Relaxed structures: amorphous Al60Ta40 oxide

A learned potential made each cell by melting and quenching, and DFT then relaxed it at 0 K.

A cell of the glass, with its volume free (Al20O65Ta14), relaxed in r2SCAN+rVV10:
99
Lattice="10.6996 0 0 0 10.6996 0 0 0 10.6996" pbc="T T T"
Ta 3.868 7.126 0.064
Al 4.432 1.691 0.168
Al 6.91 0.707 0.32
O 7.137 9.698 0.622
O 3.249 3.008 0.839
O 4.623 5.26 0.795
O 9.789 9.046 0.76
O 5.418 7.7 1.227
O 0.296 2.298 1.281
O 2.496 6.845 1.309
O 8.58 0.867 1.366
O 10.223 6.53 1.401
O 5.651 1.286 1.492
O 7.337 5.592 1.477
O 1.567 10.387 1.465
Al 1.825 2.905 1.89
Al 1.143 6.247 2.133
Ta 8.735 9.742 2.111
Ta 5.776 4.913 2.277
Al 8.638 6.36 2.304
O 6.867 3.342 2.477
O 1.179 4.472 2.492
O 7.878 8.003 2.621
Al 6.014 7.91 2.882
O 2.319 1.64 3.036
O 10.205 9.963 3.205
Ta 6.518 1.74 3.374
O 7.358 10.682 3.448
O 1.978 8.833 3.496
Ta 1.363 10.551 3.46
O 9.057 5.302 3.639
O 5.936 6.316 3.578
O 4.582 4.25 3.702
O 5.274 9.088 3.84
Al 0.096 4.872 3.905
O 0.9 6.464 3.93
O 4.938 1.735 4.241
Al 3.229 1.78 4.57
O 3.552 6.672 4.717
Al 2.101 7.577 4.681
O 7.78 2.404 4.787
O 10.247 3.569 4.844
Al 6.49 9.78 4.794
O 0.358 0.845 4.882
O 2.818 0.122 5.041
Al 8.436 4.178 5.013
Ta 4.749 5.4 5.314
O 2.174 2.858 5.425
O 7.583 8.601 5.413
O 6.733 4.688 5.553
O 6.422 0.384 5.963
Ta 0.497 2.272 6.074
O 2.112 8.557 6.139
O 10.309 8.18 6.299
Al 7.949 1.52 6.408
O 8.959 5.249 6.454
O 3.669 4.655 6.609
Al 3.084 9.992 6.639
O 8.86 0.028 6.75
O 5.562 6.501 6.777
Ta 8.651 8.874 6.942
O 9.303 2.633 6.976
Al 7.236 5.671 7.022
O 4.713 9.277 7.091
O 0.759 4.175 7.32
O 3.839 0.903 7.431
O 1.146 1.477 7.633
O 1.678 6.519 7.644
O 6.712 1.951 7.705
O 7.635 7.293 7.665
Al 5.878 7.966 7.736
Ta 0.954 8.182 7.729
Ta 5.667 0.259 7.817
Al 2.42 4.899 7.852
Ta 9.719 4.382 8.045
O 6.904 9.528 8.217
O 2.047 9.759 8.209
O 7.561 4.494 8.434
Al 2.627 1.756 8.452
O 9.79 8.617 8.641
O 2.804 3.441 8.878
Al 6.816 3.054 9.101
O 10.119 5.893 9.164
O 5.388 7.633 9.425
O 3.31 5.759 9.473
O 9.994 3.219 9.568
O 5.536 0.586 9.755
O 0.101 0.366 9.945
O 5.253 3.135 9.947
O 1.075 8.166 9.875
O 2.935 0.924 10.025
O 7.809 1.987 10.126
Al 3.809 4.169 10.228
Ta 9.845 7.475 10.242
O 8.036 7.328 10.401
Ta 1.808 10.002 10.359
Al 6.564 8.213 10.614
O 3.407 8.967 10.589
Ta 9.816 1.737 10.692

A cell of the glass, with its volume free (Al20O65Ta14), relaxed in r2SCAN+rVV10:
99
Lattice="10.6648 0 0 0 10.6648 0 0 0 10.6648" pbc="T T T"
Al 2.239 4.838 0.26
Al 3.698 8.769 0.256
O 5.037 7.664 0.465
O 4.41 2.07 0.558
O 0.763 3.798 0.605
Ta 10.359 2.203 0.946
O 3.881 4.797 1.048
Ta 8.631 7.513 0.965
O 2.118 8.059 1.032
O 9.077 3.892 1.217
Al 1.543 10.073 1.395
O 6.338 10.619 1.436
O 9.007 9.31 1.46
O 3.387 10.084 1.458
O 0.787 0.966 1.782
O 8.652 1.547 1.929
Al 10.51 4.844 1.892
O 1.488 5.685 1.946
Ta 4.239 3.323 2.076
O 9.649 6.414 2.065
Al 8.029 10.584 2.11
Al 7.866 3.147 2.187
O 6.183 2.904 2.39
O 7.111 7.586 2.359
Al 4.791 10.544 2.393
O 2.495 3.023 2.517
Ta 1.745 7.345 2.893
O 1.102 9.251 2.977
O 4.239 1.274 3.308
O 10.579 3.524 3.291
O 5.151 9.375 3.679
O 7.665 10.137 3.764
Al 1.51 2.945 3.922
O 7.917 3.746 3.872
O 4.664 4.096 3.923
O 3.269 7.419 3.862
Ta 6.897 8.31 4.028
Al 6.227 3.225 4.314
O 0.598 6.746 4.362
Al 1.178 10.312 4.543
O 1.573 1.365 4.619
Al 9.384 3.146 4.625
O 8.461 7.701 4.736
O 1.998 4.398 4.849
O 2.883 9.96 4.864
O 6.093 1.491 5.003
O 9 1.563 5.084
Al 4.084 8.606 5.055
Al 7.633 0.57 5.2
Ta 4.055 0.942 5.177
Al 10.103 7.856 5.244
O 5.649 7.523 5.333
Al 3.69 4.314 5.432
O 0.02 9.43 5.436
Al 0.688 5.355 5.675
O 3.681 2.588 5.902
O 6.153 3.916 5.95
O 10.18 4 5.922
O 4.776 10.065 6.253
O 10.094 6.553 6.436
O 7.558 9.97 6.396
O 4.069 5.567 6.595
O 3.539 7.973 6.854
Al 5.306 6.854 6.973
O 1.556 5.398 7.215
Al 9.945 3.377 7.6
O 0.336 2 7.739
O 8.226 3.03 7.732
Ta 6.648 3.972 7.693
O 2.068 10.252 7.725
O 6.648 5.87 7.867
O 4.143 1.026 8.037
Ta 3.909 9.778 8.029
Ta 2.731 6.523 8.104
O 5.797 8.347 8.097
O 0.953 7.711 8.228
O 8.432 7.659 8.162
Ta 7.974 9.57 8.154
Ta 10.006 6.644 8.345
O 9.743 10.076 8.296
O 9.905 4.822 8.641
Ta 0.697 0.472 8.752
O 5.437 3.197 8.83
O 4.489 6.282 8.922
O 7.156 0.348 9.075
O 3.008 8.392 9.305
O 2.844 3.909 9.44
Ta 3.738 2.299 9.478
Ta 6.084 7.116 9.7
O 2.105 1.346 9.779
O 1.864 6.224 9.893
O 4.657 10.03 9.898
O 10 1.426 10.045
Al 1.218 8.008 10.055
O 7.27 8.746 10.173
O 10.102 7.416 10.275
O 0.93 9.783 10.378
Al 6.309 10.271 10.378
O 7.498 6.234 10.626
